Relaxed structures: In0.1875Al0.125Ga0.6875As/Al0.4375Ga0.5625As0.3125P0.6875 on GaAs(001)

Each layer is strained to the substrate's lattice, and an alloy is one quasirandom cell.

A superlattice of the two layers (Al11As30Ga32In5P18), relaxed in r2SCAN:
96
Lattice="7.9917 0 0 0 7.9917 0 0 0 33.5801" pbc="T T T"
Ga 0.003 3.992 0.693
Ga 3.991 3.996 0.741
In 0.015 0.006 0.752
In 3.981 0.001 0.769
As 1.973 3.995 2.16
As 6.017 3.993 2.152
As 1.992 0.002 2.397
As 5.999 0.002 2.37
Ga 1.975 2.059 3.68
Ga 6.014 2.054 3.671
Ga 1.974 5.934 3.677
Ga 6.014 5.938 3.666
As 3.997 2.106 5.043
As 3.997 5.887 5.039
As 7.989 2.011 5.136
As 7.986 5.98 5.133
Ga 3.996 3.999 6.549
Ga 7.991 3.997 6.554
In 3.994 7.991 6.558
Al 7.99 7.989 6.571
As 1.999 3.987 7.962
As 5.993 3.996 7.96
As 6.085 0 8.097
As 1.902 7.989 8.099
Al 1.983 2.042 9.443
Ga 6.008 2.05 9.443
Ga 1.984 5.936 9.44
Ga 6.007 5.941 9.44
As 3.995 2.093 10.832
As 3.998 5.904 10.834
As 0.001 2.112 10.865
As 7.989 5.885 10.867
In 4.005 0.003 12.365
In 7.983 0.003 12.371
Ga 3.999 3.998 12.361
Ga 7.989 3.998 12.399
As 2.007 3.998 13.817
As 5.985 3.998 13.825
As 2 0.004 13.978
As 5.992 0.002 14.006
Ga 2.004 2.034 15.306
Ga 5.989 2.044 15.327
Ga 2 5.964 15.302
Ga 5.993 5.952 15.325
As 0.012 2.017 16.728
As 3.985 2.017 16.736
As 0.014 5.979 16.727
As 3.984 5.98 16.733
Al 0.008 0.001 18.136
Ga 3.989 0.001 18.143
Ga 0.049 3.998 18.146
Ga 3.948 4 18.154
P 1.996 0.003 19.474
P 5.998 0.005 19.453
P 1.996 3.996 19.508
As 5.997 3.995 19.5
Al 5.997 1.945 20.837
Ga 1.997 1.995 20.821
Ga 1.999 5.999 20.815
Ga 5.995 6.05 20.827
P 3.998 1.982 22.136
P 3.999 6.012 22.135
P 7.99 6.013 22.139
P 0 1.982 22.155
Ga 4.039 4 23.423
Ga 7.95 4.009 23.441
Al 3.993 0 23.47
Al 0.004 7.982 23.485
As 2.009 4.003 24.804
P 5.985 4.004 24.803
P 2.007 7.982 24.784
P 5.986 7.983 24.791
Al 1.999 1.937 26.133
Al 5.992 1.99 26.102
Al 5.951 6 26.136
Ga 2.043 6.05 26.166
As 3.999 1.973 27.519
As 7.987 1.964 27.524
P 3.999 6.02 27.518
As 7.989 6.023 27.52
Ga 3.95 4.043 28.841
Ga 0.046 3.999 28.877
Ga 4.002 7.946 28.937
Al 7.985 7.985 28.985
P 2.008 4.005 30.205
As 5.983 3.998 30.208
P 2.011 7.981 30.282
P 5.981 7.978 30.303
Ga 2.014 2.032 31.558
Al 5.978 1.989 31.606
Ga 2.003 5.957 31.577
Ga 5.989 5.99 31.617
P 0.011 2.082 32.866
P 3.985 2.089 32.906
P 0.01 5.911 32.892
P 3.986 5.903 32.913
